Relaxed structures: C2/c Y2SiO5(10-1) on P21/c TaON(11-1)

1 cell of Y2SiO5(10-1) on 2 of TaON(11-1), with [010] along [101]; the film is strained by +2.0% and −2.8% in the plane and +0.1% along its normal. The learned potential PET-MAD placed the film on the substrate, for up to three pairs of terminations. DFT then relaxed up to 6 Å on each side of the interface, with the rest of the substrate held and the rest of the film rigid, and the same atoms of each slab alone.

The interface (48 N, 128 O, 16 Si, 48 Ta and 32 Y atoms), relaxed in r2SCAN+rVV10:
272
Lattice="6.5438 0 0 -0.3362 12.6887 0 0 0 51.84" pbc="T T F"
O 4.089 2.143 6.769
O 0.649 8.487 6.769
N 1.186 1.317 7.066
N 5.754 4.385 7.111
N 4.29 7.661 7.066
N 2.314 10.729 7.111
O 5.665 0.135 7.525
Ta 5.869 2.36 7.535
O 2.225 6.479 7.525
Ta 2.429 8.705 7.535
O 2.901 4.214 7.817
Ta 4.271 5.789 7.778
O 6.005 10.558 7.817
Ta 0.831 12.133 7.778
Ta 2.66 2.187 8.113
Ta 0.931 5.063 8.082
Ta 5.764 8.532 8.113
Ta 4.035 11.407 8.082
N 3.007 0.143 8.548
N 6.111 6.487 8.548
N 0.81 3.153 8.785
N 3.914 9.498 8.785
O 4.774 2.341 9.134
O 1.334 8.686 9.134
O 3.967 6.031 9.709
O 0.528 12.375 9.709
N 1.282 5.365 10.099
N 4.386 11.709 10.099
N 2.562 2.02 10.284
N 5.666 8.365 10.284
Ta 5.969 6.264 10.589
Ta 2.529 12.609 10.589
Ta 1.175 3.397 10.83
O 5.7 4.272 10.799
Ta 4.279 9.741 10.83
O 2.26 10.617 10.799
O 6.407 1.862 11.141
Ta 4.399 2.723 11.056
O 2.967 8.206 11.141
Ta 0.959 9.067 11.056
Ta 2.67 6.247 11.328
Ta 5.774 12.591 11.328
N 3.019 4.136 11.584
N 6.123 10.48 11.584
N 4.255 0.787 11.812
N 0.815 7.132 11.812
O 1.554 0.071 12.143
O 4.658 6.415 12.143
O 0.877 3.72 12.816
O 3.981 10.065 12.816
N 4.733 3.007 13.15
N 1.293 9.351 13.15
N 2.523 6.002 13.38
N 5.626 12.346 13.38
Ta 2.867 3.895 13.637
Ta 5.971 10.239 13.637
Ta 4.587 1.079 13.911
O 2.597 1.918 13.868
Ta 1.147 7.424 13.911
O 5.701 8.262 13.868
Ta 1.284 0.358 14.113
Ta 4.388 6.702 14.113
O 6.378 5.863 14.156
O 2.938 12.207 14.156
Ta 6.108 3.886 14.387
Ta 2.668 10.23 14.387
N 6.453 1.779 14.644
N 3.013 8.124 14.644
N 4.243 4.774 14.874
N 0.803 11.119 14.874
O 1.554 4.061 15.208
O 4.658 10.405 15.208
O 4.317 1.366 15.881
O 0.877 7.71 15.881
N 1.629 0.652 16.215
N 4.733 6.997 16.215
N 5.963 3.648 16.445
N 2.523 9.992 16.445
Ta 6.307 1.541 16.702
Ta 2.867 7.885 16.702
O 2.597 5.908 16.933
O 5.701 12.252 16.933
Ta 4.587 5.069 16.976
Ta 1.147 11.414 16.976
O 3.274 3.509 17.221
Ta 1.284 4.348 17.178
O -0.166 9.853 17.221
Ta 4.388 10.692 17.178
Ta 3.004 1.532 17.452
Ta 6.108 7.876 17.452
N -0.091 5.769 17.709
N 3.013 12.114 17.709
N 1.139 2.42 17.939
N 4.243 8.765 17.939
O 4.994 1.707 18.273
O 1.554 8.051 18.273
O 4.317 5.356 18.946
O 0.877 11.701 18.946
N 1.627 4.655 19.276
N 4.726 10.979 19.279
N 2.858 1.289 19.508
N 5.958 7.635 19.511
Ta 6.31 5.532 19.756
Ta 2.87 11.878 19.755
Ta 1.483 2.711 20.035
O 6.032 3.564 19.963
O 2.579 9.897 19.974
Ta 4.566 9.057 20.057
Ta 4.726 2.019 20.248
O 0.183 1.152 20.282
O 3.269 7.497 20.297
Ta 1.269 8.353 20.251
Ta 3.005 5.51 20.513
Ta 6.109 11.857 20.503
N 3.341 3.416 20.761
N -0.125 9.744 20.791
N 4.59 0.071 20.978
N 1.139 6.411 21.015
O 4.996 5.703 21.344
O 1.558 12.014 21.332
O 1.176 3.047 21.978
O 4.234 9.41 22.019
N 5.123 2.321 22.327
N 1.604 8.647 22.351
N 5.958 11.621 22.543
N 2.871 5.27 22.569
Ta 3.21 3.182 22.863
Ta 6.281 9.561 22.879
Ta 4.952 0.403 23.001
O 2.942 1.186 22.957
Ta 1.469 6.706 23.046
O 6.023 7.541 23.124
Ta 4.727 5.94 23.283
Ta 1.322 12.3 23.276
O 0.159 5.157 23.355
O 3.299 11.533 23.425
Ta 0.052 3.122 23.639
Ta 2.977 9.522 23.624
N 0.275 1.022 23.791
N 3.277 7.412 23.806
N 1.147 10.428 24.047
N 4.641 4.029 24.106
O 1.922 3.308 24.318
O 4.932 9.688 24.422
O 4.582 0.909 24.973
O 1.104 6.784 25.198
O 5.035 6.274 25.426
O 2.116 0.08 25.497
O 0.01 2.843 25.913
Y 0.034 0.664 25.991
Y 3.088 7.135 25.987
O 2.822 9.301 25.992
Si 3.44 0.742 26.134
Si -0.164 6.785 26.216
Y 4.733 3.896 26.409
Y 4.841 10.079 26.545
O 3.244 2.218 26.827
O 6.127 8.259 26.883
O 3.972 12.382 27.103
O -0.06 5.542 27.266
O 3.156 5.133 27.54
O -0.054 11.271 27.64
Y 1.315 3.306 27.759
O 1.004 1.081 27.982
O 2.072 7.407 28.007
Y 1.651 9.535 27.971
O 3.828 9.801 28.545
O 5.744 3.405 28.577
Si 2.534 6.062 28.756
Si 0.487 12.377 28.759
Y 5.678 5.516 29.392
O 1.767 11.587 29.359
Y 3.977 11.935 29.359
O 1.396 5.166 29.455
O 3.643 6.397 29.877
O 6.042 7.676 30.019
O 6.004 12.621 29.98
O 3.842 1.304 30.06
O 1.477 2.53 30.374
O 1.808 8.913 30.384
Y 5.832 2.245 30.474
Y 4.041 8.632 30.478
Si 2.762 1.867 31.147
O 5.938 4.407 31.229
Si 0.538 8.208 31.152
O 3.786 10.775 31.227
Y 1.642 4.771 31.688
Y 1.531 11.11 31.7
O 3.362 3.194 31.881
O -0.135 9.52 31.864
O 0.919 6.999 32.145
O 2.443 0.653 32.153
O 5.694 1.928 32.743
O 4.166 8.275 32.734
O 3.252 5.732 33.005
O -0.136 12.097 33.024
Y 4.97 4.156 33.199
Y 4.74 10.511 33.186
Si 6.07 0.719 33.738
O 0.672 4.518 33.658
Si 3.849 7.06 33.74
O 2.485 10.842 33.659
Y 2.542 0.323 34.407
Y 0.823 6.688 34.391
O 4.768 0.062 34.476
O 5.157 6.422 34.491
O 0.522 1.213 34.928
O 2.822 7.557 34.907
O 2.949 2.502 35.037
O 0.317 8.851 35.052
O 5.248 3.655 35.481
O 4.527 9.988 35.469
Y 0.933 3.397 35.554
Y 2.315 9.721 35.568
Si 3.948 3 36.223
Si 5.836 9.349 36.218
O 0.652 5.567 36.299
O 2.468 11.888 36.301
Y 4.941 5.902 36.771
Y 4.716 12.252 36.759
O 3.274 4.313 36.935
O -0.108 10.675 36.953
O 4.329 1.792 37.216
O 5.516 8.135 37.225
O 1.032 3.068 37.805
O 2.224 9.409 37.815
O 0.118 0.525 38.077
O 3.273 6.889 38.095
Y 1.606 5.304 38.258
Y 1.5 11.637 38.271
O 5.895 5.635 38.73
O 3.746 12 38.729
Si 0.715 1.853 38.812
Si 2.599 8.2 38.809
Y 4.233 1.481 39.462
O 1.298 7.544 39.547
Y 5.615 7.805 39.479
O 2.023 1.215 39.563
O 6.248 2.355 39.984
O 3.584 8.703 40.004
O 3.757 3.63 40.148
O 6.012 9.963 40.112
O 1.437 4.818 40.545
O 1.75 11.175 40.552
Y 5.758 4.5 40.698
Y 3.994 10.873 40.683
Si 2.728 4.149 41.295
Si 0.466 10.485 41.284
O 4.033 0.365 41.363
O 5.912 6.681 41.358
Y 1.686 0.689 41.824
Y 1.694 7.04 41.821
O -0.264 11.757 42.008
O 3.365 5.437 42.063
O 2.337 2.927 42.264
O 0.916 9.281 42.251
O 5.674 4.248 42.979
O 4.054 10.608 42.978
O 0.019 1.653 43.083
O 3.323 7.996 43.078
Y 4.823 0.169 43.314
Y 5.093 6.511 43.304
O 2.673 0.511 43.762
O 0.684 6.88 43.759
Si 6.026 2.969 43.95
Si 3.819 9.312 43.957
Y 2.482 2.495 44.391
Y 0.832 8.864 44.386
O 4.641 2.341 44.571
O 5.227 8.722 44.554
O 0.614 3.335 45.034
O 2.706 9.648 45.069

The strained slab of C2/c Y2SiO5(10-1) alone (80 O, 16 Si and 32 Y atoms), relaxed in r2SCAN+rVV10:
128
Lattice="6.5438 0 0 -0.3362 12.6887 0 0 0 33.6" pbc="T T F"
O 2.86 0.407 6.743
O 0.415 6.785 6.711
O 5.381 1.376 7.218
O 4.435 7.687 7.234
Y 1.002 1.257 7.388
Y 2.282 7.575 7.396
Si 3.99 0.759 7.835
Si 5.847 7.107 7.83
O 0.8 3.234 8.037
O 2.439 9.55 8.039
Y 5.196 3.56 8.476
Y 4.571 9.904 8.489
O 3.451 2.081 8.694
O -0.196 8.424 8.704
O 5.62 5.809 8.804
O 3.987 12.166 8.804
O 1.123 0.813 9.519
O 2.218 7.146 9.535
O -0.242 10.985 9.713
O 3.399 4.662 9.787
Y 1.784 3.039 9.977
Y 1.429 9.376 9.977
O 5.984 3.363 10.425
O 3.752 9.734 10.432
Si 2.663 5.937 10.505
Si 0.394 12.273 10.485
Y 5.671 5.543 11.105
Y 3.911 11.916 11.088
O 1.373 5.242 11.225
O 1.687 11.6 11.231
O 6.246 0.105 11.632
O 3.656 6.462 11.679
O 3.753 1.378 11.785
O 6.088 7.716 11.771
O 1.436 2.52 12.238
Y 5.769 2.257 12.322
Y 4.055 8.624 12.315
O 1.826 8.885 12.251
Si 2.749 1.874 12.966
O 5.925 4.413 13.049
Si 0.525 8.214 12.972
O 3.773 10.781 13.047
Y 1.628 4.777 13.507
Y 1.518 11.116 13.519
O 3.348 3.2 13.701
O -0.149 9.527 13.683
O 2.429 0.659 13.973
O 0.906 7.005 13.964
O 5.681 1.934 14.563
O 4.153 8.282 14.553
O 3.239 5.739 14.825
O -0.15 12.103 14.843
Y 4.957 4.162 15.019
Y 4.727 10.517 15.006
O 0.659 4.525 15.477
O 2.471 10.848 15.479
Si 6.056 0.725 15.557
Si 3.835 7.067 15.56
Y 2.528 0.33 16.227
Y 0.81 6.695 16.21
O 4.755 0.069 16.296
O 5.144 6.429 16.311
O 0.508 1.22 16.748
O 2.809 7.564 16.726
O 2.936 2.508 16.857
O 0.304 8.858 16.871
O 5.235 3.662 17.301
O 4.513 9.994 17.288
Y 0.919 3.403 17.374
Y 2.302 9.728 17.388
Si 3.934 3.007 18.043
Si 5.823 9.355 18.038
O 0.639 5.574 18.119
O 2.455 11.895 18.12
Y 4.928 5.909 18.591
Y 4.702 12.258 18.579
O 3.261 4.319 18.755
O -0.122 10.682 18.772
O 4.315 1.798 19.036
O 5.503 8.141 19.045
O 1.019 3.075 19.625
O 2.21 9.416 19.635
O 0.105 0.532 19.896
O 3.26 6.896 19.915
Y 1.593 5.31 20.078
Y 1.487 11.644 20.09
O 5.881 5.641 20.55
O 3.733 12.006 20.549
Si 0.701 1.86 20.631
Si 2.586 8.207 20.629
Y 4.22 1.488 21.282
Y 5.602 7.811 21.298
O 2.01 1.222 21.383
O 1.284 7.55 21.367
O 6.234 2.361 21.804
O 3.57 8.709 21.824
O 5.999 9.97 21.932
O 3.743 3.636 21.968
O 1.424 4.825 22.364
O 1.737 11.182 22.372
Y 5.745 4.506 22.517
Y 3.981 10.88 22.503
Si 2.715 4.156 23.114
Si 0.452 10.492 23.104
O 4.019 0.372 23.183
O 5.899 6.688 23.178
Y 1.673 0.696 23.643
Y 1.68 7.047 23.641
O -0.278 11.764 23.827
O 3.352 5.444 23.883
O 2.323 2.934 24.084
O 0.902 9.287 24.071
O 5.661 4.255 24.799
O 4.041 10.614 24.798
O 0.005 1.66 24.903
O 3.31 8.003 24.898
Y 4.809 0.175 25.134
Y 5.079 6.518 25.124
O 2.659 0.518 25.581
O 0.671 6.887 25.579
Si 6.013 2.976 25.77
Si 3.805 9.318 25.777
Y 2.468 2.502 26.211
Y 0.819 8.87 26.206
O 4.628 2.347 26.391
O 5.213 8.728 26.373
O 0.601 3.342 26.853
O 2.693 9.654 26.889

The interface (48 N, 128 O, 16 Si, 48 Ta and 32 Y atoms), relaxed in r2SCAN+rVV10:
272
Lattice="6.5438 0 0 -0.3362 12.6887 0 0 0 51.84" pbc="T T F"
O 4.089 2.143 6.818
O 0.649 8.487 6.818
N 1.186 1.317 7.116
N 4.29 7.661 7.116
N 5.754 4.385 7.16
N 2.314 10.729 7.16
O 5.665 0.135 7.574
Ta 5.869 2.36 7.585
O 2.225 6.479 7.574
Ta 2.429 8.705 7.585
Ta 4.271 5.789 7.828
Ta 0.831 12.133 7.828
O 2.901 4.214 7.867
O 6.005 10.558 7.867
Ta 0.931 5.063 8.132
Ta 4.035 11.407 8.132
Ta 2.66 2.187 8.163
Ta 5.764 8.532 8.163
N 3.007 0.143 8.597
N 6.111 6.487 8.597
N 0.81 3.153 8.835
N 3.914 9.498 8.835
O 4.774 2.341 9.183
O 1.334 8.686 9.183
O 3.967 6.031 9.759
O 0.528 12.375 9.759
N 1.282 5.365 10.148
N 4.386 11.709 10.148
N 2.562 2.02 10.333
N 5.666 8.365 10.333
Ta 5.969 6.264 10.638
Ta 2.529 12.609 10.638
O 5.7 4.272 10.848
O 2.26 10.617 10.848
Ta 1.175 3.397 10.879
Ta 4.279 9.741 10.879
Ta 4.399 2.723 11.105
Ta 0.959 9.067 11.105
O 6.407 1.862 11.191
O 2.967 8.206 11.191
Ta 2.67 6.247 11.378
Ta 5.774 12.591 11.378
N 3.019 4.136 11.634
N 6.123 10.48 11.634
N 4.255 0.787 11.861
N 0.815 7.132 11.861
O 1.554 0.071 12.193
O 4.658 6.415 12.193
O 0.877 3.72 12.865
O 3.981 10.065 12.865
N 4.733 3.007 13.199
N 1.293 9.351 13.199
N 2.523 6.002 13.43
N 5.626 12.346 13.43
Ta 2.867 3.895 13.687
Ta 5.971 10.239 13.687
O 2.597 1.918 13.918
O 5.701 8.262 13.918
Ta 4.587 1.079 13.96
Ta 1.147 7.424 13.96
Ta 1.284 0.358 14.162
O 6.378 5.863 14.205
Ta 4.388 6.702 14.162
O 2.938 12.207 14.205
Ta 6.108 3.886 14.436
Ta 2.668 10.23 14.436
N 6.453 1.779 14.693
N 3.013 8.124 14.693
N 4.243 4.774 14.924
N 0.803 11.119 14.924
O 1.554 4.061 15.258
O 4.658 10.405 15.258
O 4.317 1.366 15.93
O 0.877 7.71 15.93
N 1.629 0.652 16.264
N 4.733 6.997 16.264
N 5.963 3.648 16.495
N 2.523 9.992 16.495
Ta 6.307 1.541 16.752
Ta 2.867 7.885 16.752
Ta 4.587 5.069 17.025
O 2.597 5.908 16.983
Ta 1.147 11.414 17.025
O 5.701 12.252 16.983
Ta 1.284 4.348 17.227
Ta 4.388 10.692 17.227
O 3.274 3.509 17.27
O -0.166 9.853 17.27
Ta 3.004 1.532 17.501
Ta 6.108 7.876 17.501
N -0.091 5.769 17.758
N 3.013 12.114 17.758
N 1.139 2.42 17.988
N 4.243 8.765 17.988
O 4.994 1.707 18.323
O 1.554 8.051 18.323
O 4.317 5.356 18.995
O 0.877 11.701 18.995
N 1.612 4.636 19.318
N 4.735 10.987 19.341
N 2.859 1.296 19.565
N 5.961 7.637 19.557
Ta 6.301 5.533 19.806
Ta 2.867 11.876 19.819
O 6.014 3.555 20.013
O 2.601 9.9 20.046
Ta 1.456 2.716 20.113
Ta 4.588 9.063 20.093
O 0.161 1.147 20.309
Ta 4.717 2.019 20.292
O 3.284 7.501 20.316
Ta 1.303 8.323 20.302
Ta 2.975 5.529 20.537
Ta 6.141 11.87 20.554
N 3.318 3.424 20.816
N -0.071 9.75 20.804
N 4.599 0.074 21.037
N 1.126 6.396 21.049
O 4.958 5.661 21.355
O 1.598 12.075 21.42
O 1.116 2.983 22.041
O 4.295 9.411 22.092
N 5.041 2.317 22.402
N 1.747 8.539 22.417
N 2.83 5.338 22.581
N 6.01 11.668 22.585
Ta -0.2 9.473 22.834
Ta 3.166 3.212 22.851
O 5.989 7.523 22.907
Ta 4.911 0.33 23.04
O 2.895 1.196 23.201
Ta 1.474 6.736 23.177
Ta 4.685 5.955 23.278
Ta 1.255 12.331 23.41
O 0.095 5.219 23.517
O 3.395 11.602 23.677
Ta 6.319 3.147 23.801
Ta 3.224 9.426 23.817
N 1.307 10.375 23.857
N 4.495 4.122 24.122
N 6.461 0.99 24.191
N 3.458 7.324 24.161
O 1.755 3.392 24.258
O 5.212 9.702 24.432
O 0.881 7.496 24.986
O 1.577 12.301 25.484
O 3.721 1.793 25.86
O 6.367 3.162 25.916
O 2.958 9.454 25.876
Y 0.719 10.122 25.967
Y 2.174 3.428 26.244
Si 2.801 0.568 26.433
Si 0.184 7.204 26.413
O 5.613 6.045 26.483
Y 5.84 1.023 26.62
Y 3.648 7.337 26.617
O 5.913 8.539 26.903
O 1.608 1.401 27.198
O 3.537 12.481 27.326
O 1.473 6.989 27.374
O 5.998 11.48 27.42
O 3.414 5.019 27.467
Y 5.554 4.209 27.838
Y 3.94 10.419 27.918
O 1.152 4.091 28.228
O 1.644 10.343 28.159
O 5.734 2.112 28.61
O 3.598 8.38 28.674
Si 2.524 4.737 28.836
Si 0.31 11.063 28.78
Y 1.362 8.19 29.258
Y 1.451 1.868 29.35
O 3.17 3.373 29.464
O 6.114 9.809 29.496
O 0.515 12.342 29.709
O 2.3 5.978 29.784
O 5.393 4.656 30.219
O 3.792 10.99 30.249
O 6.282 7.185 30.543
O 3.107 0.852 30.618
Y 4.778 2.404 30.729
Y 4.547 8.758 30.742
O 0.489 2.073 31.201
O 2.302 8.396 31.2
Si 5.669 5.854 31.282
Si 3.448 12.196 31.28
Y 2.151 6.226 31.933
Y 0.432 12.591 31.949
O 5.086 0.164 32.018
O 4.361 6.492 32.034
O 0.151 5.357 32.449
O 2.452 11.701 32.471
O 2.657 4.063 32.594
O 0.025 10.412 32.579
O 4.991 2.926 33.011
O 4.269 9.259 33.024
Y 0.659 3.193 33.111
Y 2.041 9.518 33.097
O 0.506 1.026 33.843
Si 3.682 3.566 33.761
O 2.322 7.347 33.841
Si 5.57 9.914 33.766
Y 4.802 0.662 34.302
Y 4.577 7.012 34.313
O 3.082 2.239 34.495
O 6.243 8.601 34.477
O 4.001 4.78 34.767
O 5.189 11.123 34.758
O 1.941 9.846 35.348
O 0.75 3.505 35.357
O 6.244 6.025 35.638
O 2.856 12.389 35.619
Y 1.474 1.277 35.813
Y 1.368 7.611 35.8
O 5.772 0.914 36.272
O 3.623 7.28 36.273
Si 0.374 4.714 36.352
Si 2.259 11.061 36.354
Y 3.902 5.11 37.021
Y 5.285 11.433 37.005
O 1.676 5.371 37.09
O 0.951 11.699 37.105
O 5.922 4.22 37.542
O 3.285 10.564 37.521
O 3.495 2.931 37.651
O 5.791 9.27 37.665
O 1.196 1.778 38.095
O 1.581 8.134 38.083
Y 5.511 2.036 38.168
Y 3.793 8.4 38.182
Si 2.496 2.432 38.837
Si 0.272 8.773 38.832
O 3.64 6.233 38.914
O 5.456 12.554 38.913
Y 1.392 5.87 39.373
Y 1.167 12.219 39.385
O 3.169 1.12 39.549
O 6.216 7.446 39.566
O 0.578 10.001 39.836
O 2.143 3.627 39.87
O 5.457 2.338 40.379
O 3.807 8.69 40.422
O 6.284 4.927 40.549
Y 4.836 0.107 40.84
O 2.759 11.22 40.799
Y 4.593 6.487 40.861
Si 5.774 3.594 41.313
O 2.273 6.119 41.42
Si 3.529 9.906 41.432
O 0.292 12.623 41.369
O 4.885 10.621 41.999
O 4.461 4.242 42.055
Y 0.619 10.418 42.144
Y 2.277 3.926 42.205
O 0.221 3.18 42.537
O 2.647 9.47 42.739
O 0.17 8.328 42.822
O 4.937 0.726 42.944
O 4.376 7.04 43.049
Y 0.6 0.95 43.28
Y 2.086 7.123 43.317
O 2.613 1.93 43.363
Si 5.593 7.78 43.892
O 2.727 5.106 44.03
O 0.054 11.585 43.972
Si 3.97 1.384 44.136
Y 4.832 4.755 44.201
Y 4.544 11.042 44.23
O 6.362 6.476 44.541
O 4.809 2.635 44.745
O 4.959 8.958 44.779
O 3.713 0.06 45.029

The strained slab of C2/c Y2SiO5(10-1) alone (80 O, 16 Si and 32 Y atoms), relaxed in r2SCAN+rVV10:
128
Lattice="6.5438 0 0 -0.3362 12.6887 0 0 0 33.6" pbc="T T F"
O 2.588 1.871 6.847
O 0.953 5.655 7.091
O 1.181 11.971 7.107
O 6.131 8.153 7.331
Y 1.396 3.576 7.615
Y 1.145 9.855 7.625
Si 2.314 0.547 7.737
O 3.243 9.51 7.834
O 5.886 3.042 7.891
Si 0.351 6.847 7.981
O 3.656 0.009 8.54
Y 3.87 7.499 8.549
Y 5.659 0.994 8.576
O 1.585 7.584 8.799
O 1.321 1.205 8.902
O 3.3 5.149 9.102
O 5.785 6.311 9.07
O 5.719 11.461 9.315
Y 5.331 4.205 9.711
Y 3.673 10.685 9.658
O 1.484 10.372 9.786
O 1.06 3.997 9.854
Si 2.42 4.713 10.412
O 3.666 8.501 10.442
O 5.657 2.001 10.487
Si 0.173 11.03 10.527
Y 1.445 1.824 11.014
O 3.191 3.398 11.043
Y 1.35 8.131 10.992
O 6.192 9.697 11.287
O 2.146 5.932 11.422
O 0.503 12.279 11.47
O 5.367 4.625 12.013
O 3.795 10.999 11.983
O 3.108 0.834 12.321
O 6.284 7.18 12.3
Y 4.78 2.401 12.466
Y 4.55 8.756 12.479
O 0.491 2.07 12.939
O 2.304 8.394 12.938
Si 5.672 5.852 13.02
Si 3.45 12.193 13.018
Y 2.153 6.224 13.671
Y 0.435 12.589 13.687
O 5.088 0.161 13.756
O 4.363 6.49 13.771
O 0.154 5.355 14.187
O 2.455 11.699 14.208
O 2.659 4.061 14.332
O 0.027 10.41 14.317
O 4.993 2.924 14.749
Y 0.661 3.191 14.848
O 4.272 9.257 14.761
Y 2.044 9.516 14.834
Si 3.684 3.564 15.498
Si 5.572 9.912 15.503
O 0.508 1.024 15.581
O 2.324 7.345 15.579
Y 4.805 0.66 16.039
Y 4.579 7.01 16.051
O 3.085 2.237 16.233
O 6.246 8.599 16.215
O 4.004 4.778 16.505
O 5.191 11.12 16.496
O 0.753 3.503 17.095
O 1.944 9.844 17.085
O 6.247 6.023 17.375
O 2.858 12.387 17.357
Y 1.37 7.609 17.538
Y 1.476 1.275 17.551
O 5.774 0.912 18.009
O 3.625 7.278 18.01
Si 0.377 4.712 18.089
Si 2.262 11.059 18.092
Y 5.287 11.431 18.742
Y 3.905 5.108 18.759
O 1.678 5.369 18.828
O 0.953 11.697 18.843
O 5.925 4.218 19.28
O 3.288 10.562 19.258
O 3.497 2.929 19.389
O 5.793 9.268 19.403
O 1.198 1.775 19.833
O 1.583 8.131 19.82
Y 5.514 2.034 19.906
Y 3.795 8.398 19.92
Si 2.499 2.43 20.575
Si 0.274 8.771 20.57
O 3.642 6.231 20.652
O 5.458 12.552 20.651
Y 1.395 5.867 21.111
Y 1.169 12.217 21.123
O 3.172 1.118 21.287
O 6.218 7.444 21.304
O 2.145 3.625 21.608
O 0.58 9.999 21.574
O 5.46 2.336 22.117
O 3.81 8.688 22.16
O 6.287 4.924 22.286
O 2.761 11.218 22.536
Y 4.839 0.105 22.577
Y 4.596 6.484 22.599
Si 5.777 3.592 23.05
O 0.295 12.621 23.107
O 2.275 6.117 23.158
Si 3.531 9.904 23.17
O 4.888 10.619 23.737
O 4.464 4.239 23.793
Y 2.28 3.924 23.942
Y 0.622 10.416 23.881
O 0.223 3.178 24.274
O 2.649 9.468 24.477
O 0.173 8.326 24.559
O 4.94 0.724 24.681
O 4.378 7.038 24.787
Y 0.603 0.948 25.018
O 2.616 1.928 25.1
Y 2.088 7.121 25.055
Si 5.595 7.778 25.63
O 0.056 11.583 25.71
O 2.729 5.104 25.768
Si 3.972 1.382 25.874
Y 4.834 4.753 25.939
Y 4.547 11.039 25.968
O 6.365 6.474 26.278
O 4.812 2.633 26.483
O 4.962 8.956 26.516
O 3.715 0.058 26.766
